Relaxed surfaces of ScNi4As2 (R-3m)

Miller indices refer to the conventional cell with roughly a = 3.9 Å, c = 20.7 Å. A slab's termination, or an adsorbate's site, needn't be the most stable one. Unless it was free, the lattice is the bulk crystal's, which may come from another functional.

A (0001) slab (8 As, 16 Ni and 4 Sc atoms), relaxed in r2SCAN:
28
Lattice="3.9411 0 0 0 6.8262 0 0 0 28.8271" pbc="T T F"
Sc 0 0.046 7.954
As 1.971 5.432 8.917
As 0 2.364 9.076
Ni 1.971 0.96 9.571
Ni 0 4.606 9.706
Ni 1.971 3.29 10.308
Ni 0 0.038 10.55
Ni 1.971 5.609 11.335
Ni 0 2.314 11.443
Ni 1.971 1.069 12.224
Ni 0 4.596 12.366
As 1.971 3.394 12.671
As 0 0.017 12.876
Sc 0 2.331 14.416
Sc 1.971 5.633 14.412
As 1.971 1.121 15.951
As 0 4.57 16.157
Ni 1.971 3.368 16.461
Ni 0 0.069 16.603
Ni 1.971 5.65 17.384
Ni 0 2.355 17.492
Ni 1.971 1.1 18.278
Ni 0 4.674 18.519
Ni 1.971 3.358 19.121
Ni 0 0.177 19.256
As 1.971 5.6 19.752
As 0 2.532 19.91
Sc 1.971 1.092 20.873

A (0001) slab (4 As, 8 Ni and 2 Sc atoms), relaxed in r2SCAN:
14
Lattice="3.9411 0 0 -1.9706 3.4131 0 0 0 27.7986" pbc="T T F"
Ni 0 0 7.891
As 1.971 1.138 8.296
Ni 0 2.275 8.791
Sc 0 0 10.426
As 0 2.275 12.063
Ni 1.971 1.138 12.507
Ni 0 0 13.388
Ni 0 2.275 14.41
Ni 1.971 1.138 15.292
As 0 0 15.736
Sc 0 2.275 17.373
Ni 0 0 19.007
As 1.971 1.138 19.502
Ni 0 2.275 19.908

A (10-17) slab (10 As, 20 Ni and 5 Sc atoms), relaxed in r2SCAN with the first 9 atoms held:
35
Lattice="3.9411 0 0 -1.9706 10.579 0 0 0 24.8753" pbc="T T F"
As 1.971 8.937 10.685
As 1.971 4.814 11.943
Ni 0 5.971 12.349
Sc 0 2.871 12.438
Ni 0 8.927 12.425
Ni 1.971 7.394 12.45
Ni 1.971 10.349 12.527
As 1.971 0.927 12.932
As 0 7.384 14.19
As 0 10.344 7.357
Ni 0 0.777 7.918
Ni 0 3.724 8.025
Ni 1.971 2.218 8.052
As 0 6.355 8.145
Sc 1.971 8.456 8.059
Ni 1.971 5.117 8.226
As 0 2.257 9.698
Sc 1.971 0.283 10.128
Ni 1.971 3.459 10.109
Ni 0 4.967 10.116
Ni 1.971 6.405 10.222
Ni 0 7.744 10.186
Sc 1.971 5.459 14.747
Ni 1.971 8.577 14.69
Ni 0 9.916 14.653
Ni 0 0.774 14.759
Ni 1.971 2.283 14.766
As 0 3.485 15.177
Ni 1.971 0.625 16.649
As 1.971 9.965 16.73
Ni 1.971 3.524 16.823
Sc 0 7.864 16.816
Ni 0 2.018 16.85
Ni 0 4.964 16.958
As 1.971 5.976 17.518

A (1 0 -1 10) slab (24 As, 48 Ni and 12 Sc atoms), relaxed in r2SCAN:
84
Lattice="7.8822 0 0 0 13.339 0 0 0 25.5908" pbc="T T F"
Sc 0 12.707 7.801
As 2.129 11.21 8.019
As 5.753 11.21 8.019
As 0 4.816 8.335
As 3.941 4.819 8.332
Ni 1.889 8.695 8.312
Ni 5.993 8.695 8.312
Ni 3.941 9.878 8.34
Ni 0 10.198 8.492
Ni 3.941 7.361 8.639
Ni 1.985 5.916 8.678
Ni 5.897 5.916 8.678
Ni 0 7.266 8.695
Sc 2.01 3.157 9.364
Sc 5.872 3.157 9.364
Ni 1.967 13.153 9.681
Ni 5.915 13.153 9.681
As 0 1.122 9.833
As 3.941 1.107 9.829
Ni 3.941 11.801 9.85
Ni 1.957 10.297 10.193
Ni 5.925 10.297 10.193
Ni 0 11.877 10.225
As 1.979 7.607 10.26
As 5.903 7.607 10.26
Ni 0 8.829 10.553
Ni 3.941 8.844 10.583
Sc 0 5.723 11.008
Sc 3.941 5.742 11.024
Ni 0 2.726 11.484
Ni 2.017 1.377 11.622
Ni 5.865 1.377 11.622
Ni 3.941 2.783 11.62
As 3.941 10.702 11.927
Ni 3.941 13.233 11.912
As 1.959 3.94 11.952
As 5.924 3.94 11.952
Ni 1.904 11.84 12.046
Ni 5.978 11.84 12.046
Ni 0 0.09 12.068
As 0 10.506 12.111
Sc 2.05 8.733 12.795
Sc 5.833 8.733 12.795
Ni 0 4.038 13.523
Ni 1.904 5.627 13.545
Ni 5.978 5.627 13.545
As 0 6.96 13.48
As 1.959 0.188 13.638
As 5.924 0.188 13.638
Ni 3.941 4.233 13.679
As 3.941 6.765 13.663
Ni 3.941 1.345 13.971
Ni 2.017 2.751 13.969
Ni 5.865 2.751 13.969
Ni 0 1.402 14.107
Sc 0 11.744 14.583
Sc 3.941 11.724 14.567
Ni 0 8.638 15.038
Ni 3.941 8.623 15.008
As 1.979 9.86 15.331
As 5.903 9.86 15.331
Ni 0 5.589 15.366
Ni 1.957 7.17 15.398
Ni 5.925 7.17 15.398
Ni 3.941 5.666 15.741
As 0 3.006 15.758
As 3.941 3.02 15.762
Ni 1.967 4.313 15.91
Ni 5.915 4.313 15.91
Sc 2.01 0.971 16.227
Sc 5.872 0.971 16.227
Ni 0 10.201 16.896
Ni 1.985 11.55 16.913
Ni 5.897 11.55 16.913
Ni 3.941 10.106 16.952
Ni 0 7.268 17.098
Ni 3.941 7.588 17.251
Ni 1.889 8.772 17.279
Ni 5.993 8.772 17.279
As 3.941 12.648 17.258
As 0 12.651 17.256
As 2.129 6.257 17.572
As 5.753 6.257 17.572
Sc 0 4.76 17.79

A (01-18) slab (10 As, 20 Ni and 5 Sc atoms), relaxed in r2SCAN:
35
Lattice="3.9411 0 0 0 11.46 0 0 0 25.1616" pbc="T T F"
As 1.971 0.873 8.248
As 1.971 6.534 8.154
Ni 0 5.307 8.443
Sc 1.971 9.48 8.398
Ni 0 7.742 8.503
Ni 0 2.186 8.729
Ni 0 11.325 9.166
Ni 1.971 4.774 9.74
Ni 1.971 2.29 10.163
As 0 9.306 10.309
As 0 3.785 10.408
Ni 1.971 11.26 10.559
Sc 0 6.521 10.807
Ni 0 1.739 11.504
Ni 1.971 8.976 11.503
Ni 0 10.83 12.162
As 1.971 1.015 12.511
Sc 1.971 3.945 12.581
As 1.971 6.875 12.65
Ni 0 8.519 12.999
Ni 0 6.151 13.658
Ni 1.971 10.374 13.658
Sc 0 1.369 14.354
Ni 1.971 8.09 14.603
As 0 4.104 14.754
As 0 10.043 14.852
Ni 1.971 5.6 14.999
Ni 1.971 3.116 15.422
Ni 0 8.025 15.996
Ni 0 5.704 16.433
Ni 0 0.148 16.659
Ni 0 2.583 16.719
Sc 1.971 9.87 16.763
As 1.971 7.017 16.914
As 1.971 1.355 17.008
